Relaxed surfaces of Li2Cd2O3 (R-3m)

Miller indices refer to the conventional cell with roughly a = 3.3 Å, c = 24.5 Å. A slab's termination, or an adsorbate's site, needn't be the most stable one. Unless it was free, the lattice is the bulk crystal's, which may come from another functional.

A (0001) slab (4 Cd, 4 Li and 6 O atoms), relaxed in r2SCAN:
14
Lattice="3.2965 0 0 -1.6483 2.8549 0 0 0 29.296" pbc="T T F"
Li 0 0 7.224
O 1.648 0.952 7.778
Cd 0 1.903 9.203
O 0 0 10.579
Cd 1.648 0.952 11.949
O 0 1.903 13.36
Li 0 0 13.963
Li 0 1.903 15.333
O 0 0 15.936
Cd 1.648 0.952 17.347
O 0 1.903 18.717
Cd 0 0 20.093
O 1.648 0.952 21.518
Li 0 1.903 22.072

A (01-15) slab (10 Cd, 10 Li and 15 O atoms), relaxed in r2SCAN:
35
Lattice="3.2965 0 0 1.6483 9.432 0 0 0 25.7536" pbc="T T F"
Li 3.297 2.87 7.26
O 1.648 1.887 7.72
Cd 3.297 0.209 7.833
O 3.297 7.992 7.923
Cd 1.648 6.335 8.061
O 3.297 4.662 8.185
Li 1.648 3.645 8.712
Li 1.648 1.486 9.661
O 3.297 0.483 10.18
Cd 3.297 8.216 10.271
O 1.648 6.554 10.406
Cd 3.297 4.895 10.547
O 1.648 3.193 10.65
Li 3.297 2.191 11.171
Li 3.297 0.043 12.118
O 3.297 8.472 12.637
Cd 1.648 6.779 12.743
O 3.297 5.111 12.877
Cd 1.648 3.443 13.01
O 3.297 1.751 13.117
Li 1.648 0.748 13.636
Li 3.297 8.032 14.583
O 1.648 7.029 15.104
Cd 3.297 5.328 15.207
O 1.648 3.669 15.347
Cd 3.297 2.007 15.483
O 1.648 0.308 15.573
Li 1.648 8.737 16.093
Li 1.648 6.577 17.042
O 3.297 5.561 17.568
Cd 1.648 3.888 17.692
O 3.297 2.23 17.831
Cd 1.648 0.581 17.921
O 1.648 8.336 18.034
Li 3.297 7.353 18.493

A (01-18) slab (10 Cd, 10 Li and 15 O atoms), relaxed in r2SCAN:
35
Lattice="3.2965 0 0 0 11.1481 0 0 0 23.7435" pbc="T T F"
O 0 4.09 7.337
Li 1.648 3.055 7.439
Cd 1.648 5.681 7.492
O 0 7.283 7.709
Li 1.648 0.306 7.998
Cd 1.648 8.848 7.956
O 0 10.488 8.192
O 1.648 1.922 9.126
Li 0 0.881 9.491
Cd 0 3.667 9.566
O 1.648 5.319 9.868
Li 0 9.706 10.01
Cd 0 6.946 10.06
O 1.648 8.619 10.323
O 0 0.034 11.302
Cd 1.648 1.686 11.578
Li 1.648 10.075 11.625
O 0 3.35 11.872
Li 1.648 7.773 12.118
Cd 1.648 5.014 12.166
O 0 6.666 12.441
O 1.648 9.228 13.421
Li 0 8.141 13.733
Cd 0 10.901 13.684
O 1.648 1.38 13.876
Cd 0 3.032 14.177
Li 0 5.818 14.252
O 1.648 4.777 14.617
O 0 7.36 15.551
Li 1.648 6.393 15.745
Cd 1.648 9 15.787
O 0 10.564 16.035
Cd 1.648 1.018 16.252
Li 1.648 3.644 16.305
O 0 2.61 16.406
